Relaxed structures from a DFT study of gaseous MgCp(SMe); name: (cyclopentadienyl)(methanethiolato)magnesium

They can include metastable forms and fragments. An ion may have rearranged or come apart. Learned potentials proposed many of the starting structures.

The neutral form of MgCp(SMe) (6 C, 8 H, 1 Mg and 1 S atoms, singlet), relaxed in ωB97X-D3(BJ):
16
pbc="F F F"
Mg -0.043 0.576 0.384
C -0.139 1.553 -1.697
C -1.395 0.932 -1.444
C -1.178 -0.469 -1.327
C 0.212 -0.715 -1.507
C 0.854 0.534 -1.737
H 0.029 2.618 -1.861
H -2.359 1.439 -1.378
H -1.946 -1.224 -1.155
H 0.697 -1.693 -1.5
H 1.917 0.683 -1.932
C 0.697 -0.976 3.047
S 0.304 0.757 2.631
H 0.888 -1.029 4.128
H -0.138 -1.655 2.82
H 1.6 -1.331 2.529

The cation of MgCp(SMe) (6 C, 8 H, 1 Mg and 1 S atoms, charge +1, doublet), relaxed in ωB97X-D3(BJ):
16
pbc="F F F"
Mg -0.353 0.609 0.36
C -0.065 1.564 -1.644
C -1.381 1.014 -1.585
C -1.262 -0.4 -1.425
C 0.128 -0.723 -1.386
C 0.867 0.49 -1.522
H 0.184 2.613 -1.815
H -2.314 1.569 -1.705
H -2.088 -1.113 -1.4
H 0.55 -1.728 -1.33
H 1.953 0.576 -1.585
C 0.847 -1 3.019
S -0.087 0.505 2.804
H 1.327 -0.99 4.006
H 0.114 -1.829 2.992
H 1.579 -1.156 2.214

The anion of MgCp(SMe) (6 C, 8 H, 1 Mg and 1 S atoms, charge -1, doublet), relaxed in ωB97X-D3(BJ):
16
pbc="F F F"
Mg 0.58 -0.194 0.284
C -0.034 -0.103 -2.087
C 1.223 0.556 -2.016
C 1.061 1.726 -1.234
C -0.3 1.796 -0.827
C -0.977 0.673 -1.364
H -0.242 -1.039 -2.609
H 2.159 0.201 -2.451
H 1.848 2.434 -0.969
H -0.746 2.571 -0.2
H -2.025 0.417 -1.198
C -0.453 -1.87 3.031
S -1.235 -0.987 1.648
H 0.646 -1.799 2.983
H -0.781 -1.446 3.994
H -0.726 -2.937 3.016
